Relaxed surfaces of La4Si2TeS (R-3m)

Miller indices refer to the conventional cell with roughly a = 4.3 Å, c = 42.5 Å. A slab's termination, or an adsorbate's site, needn't be the most stable one. Unless it was free, the lattice is the bulk crystal's, which may come from another functional.

A (01-18) slab (16 La, 4 S, 8 Si and 4 Te atoms), relaxed in r2SCAN+rVV10:
32
Lattice="4.3833 0 0 0 17.6811 0 0 0 25.315" pbc="T T F"
Te 2.192 6.717 7.746
La 0 4.209 7.87
Si 2.192 2.153 7.974
La 0 9.211 8.078
Si 2.192 11.341 8.112
La 0 13.397 8.222
S 2.192 15.508 8.177
La 0 17.644 8.154
La 2.192 2.052 10.986
Te 0 4.511 11.05
La 2.192 6.958 11.112
Si 0 9.059 11.075
La 2.192 11.189 11.112
S 0 13.346 11.142
Si 0 17.619 11.129
La 2.192 15.497 11.185
La 0 8.999 14.13
Si 2.192 6.877 14.186
S 2.192 11.15 14.173
La 0 13.306 14.203
Si 2.192 15.437 14.24
La 0 17.537 14.203
Te 2.192 2.304 14.265
La 0 4.763 14.329
S 0 8.988 17.138
La 2.192 11.098 17.093
La 2.192 6.852 17.161
Si 0 13.155 17.203
La 2.192 15.284 17.236
Si 0 4.662 17.341
La 2.192 2.606 17.445
Te 0 0.097 17.569

A (0 1 -1 11) slab (32 La, 8 S, 16 Si and 8 Te atoms), relaxed in r2SCAN+rVV10 with the first 26 atoms held:
64
Lattice="8.7665 0 0 2.1916 20.0969 0 0 0 26.5929" pbc="T T F"
Si 2.192 17.556 11.37
Si 6.575 17.556 11.37
La 4.383 19.676 11.652
La 8.767 19.676 11.652
S 4.383 1.693 11.927
S 8.767 1.693 11.927
La 2.192 3.807 12.203
La 6.575 3.807 12.203
Si 4.383 5.927 12.484
Si 8.767 5.927 12.484
La 2.192 8.031 12.75
La 6.575 8.031 12.75
Te 4.383 10.427 13.296
Te 8.767 10.427 13.296
La 2.192 12.824 13.843
La 6.575 12.824 13.843
Si 4.383 14.927 14.109
Si 8.767 14.927 14.109
La 2.192 17.047 14.39
La 6.575 17.047 14.39
S 4.383 19.161 14.666
S 8.767 19.161 14.666
La 4.383 1.178 14.941
La 8.767 1.178 14.941
Si 2.192 3.298 15.222
Si 6.575 3.298 15.222
Te 8.77 16.028 7.772
La 2.107 18.27 8.437
La 6.66 18.266 8.437
Si 2.196 0.188 8.694
Si 6.571 0.239 8.716
La 4.375 2.233 9.051
La 8.774 2.231 9.062
S 2.185 4.312 9.259
S 6.583 4.312 9.26
La 8.765 6.446 9.545
La 4.386 6.432 9.586
Si 2.182 8.602 9.806
Si 6.586 8.604 9.806
La 4.383 10.634 10.088
La 8.767 10.655 10.087
Te 2.222 13.048 10.476
Te 6.545 13.048 10.476
La 8.767 15.433 10.965
La 4.383 15.424 11.193
La 8.767 5.431 15.4
La 4.383 5.422 15.628
Te 2.162 7.807 16.117
Te 6.604 7.806 16.117
La 4.383 10.2 16.506
La 8.766 10.22 16.505
Si 2.202 12.253 16.787
Si 6.564 12.251 16.787
La 4.385 14.409 17.048
La 8.764 14.422 17.007
S 2.199 16.543 17.334
S 6.567 16.543 17.333
La 4.376 18.624 17.531
La 8.774 18.621 17.542
Si 4.387 0.518 17.877
Si 8.763 0.57 17.899
La 2.277 2.584 18.156
La 6.49 2.589 18.156
Te 4.38 4.827 18.82

A (01-15) slab (24 La, 6 S, 12 Si and 6 Te atoms), relaxed in r2SCAN+rVV10:
48
Lattice="8.7665 0 0 2.1916 15.8171 0 0 0 26.0774" pbc="T T F"
Te 6.558 3.786 7.567
La 4.485 1.476 8.184
La 8.66 1.5 8.21
Si 4.374 15.461 8.721
Si 8.77 15.389 8.79
La 2.201 13.331 9.335
La 6.565 13.344 9.398
S 4.383 11.278 9.749
S 8.765 11.284 9.75
La 6.575 9.224 10.136
La 2.189 9.235 10.169
Si 4.37 7.216 10.421
Si 8.777 7.214 10.425
La 6.575 5.08 10.578
La 2.187 5.156 10.866
Te 4.367 2.648 11.164
Te 8.781 2.654 11.181
La 2.201 0.201 11.69
La 6.564 0.183 11.755
Si 2.193 13.963 12.246
Si 6.574 13.981 12.283
La 4.399 11.878 12.694
La 8.752 11.88 12.695
S 2.192 9.744 13.039
S 6.575 9.744 13.039
La 4.398 7.607 13.383
La 8.751 7.609 13.383
Si 2.19 5.524 13.831
Si 6.576 5.507 13.794
La 4.394 3.487 14.322
La 8.758 3.469 14.387
Te 2.177 1.016 14.896
Te 6.591 1.022 14.913
La 2.196 14.331 15.211
La 6.575 14.407 15.499
Si 4.373 12.274 15.653
Si 8.779 12.271 15.656
La 2.194 10.252 15.909
La 6.574 10.263 15.941
S 4.385 8.203 16.327
S 8.767 8.209 16.329
La 6.585 6.143 16.679
La 2.182 6.156 16.742
Si 4.38 4.099 17.288
Si 8.776 4.026 17.356
La 2.298 2.17 17.868
La 6.473 2.194 17.893
Te 6.591 15.701 18.511

A (1 0 -1 10) slab (16 La, 4 S, 8 Si and 4 Te atoms), relaxed in r2SCAN+rVV10:
32
Lattice="4.3833 0 0 0 19.2422 0 0 0 27.3219" pbc="T T F"
La 0 12.212 8.333
La 2.192 1.547 9.061
Te 2.192 4.625 9.322
S 0 14.648 9.525
Si 0 9.708 9.573
La 2.192 7.69 10.155
Si 2.192 10.862 10.219
La 0 17.282 10.471
Si 0 0.975 10.846
La 2.192 13.894 11.45
La 0 3.919 11.771
S 2.192 16.803 12.266
Te 0 7.076 12.456
La 0 10.447 12.544
La 2.192 0.483 13.024
Si 0 13.312 13.488
Si 2.192 3.434 13.834
La 0 16.263 14.298
La 2.192 6.299 14.778
Te 2.192 9.67 14.866
S 0 19.185 15.056
La 2.192 12.827 15.55
La 0 2.852 15.872
Si 2.192 15.771 16.475
La 2.192 18.706 16.851
Si 0 5.884 17.102
La 0 9.056 17.167
Si 2.192 7.038 17.749
S 2.192 2.098 17.796
Te 0 12.121 18
La 0 15.199 18.26
La 2.192 4.534 18.988
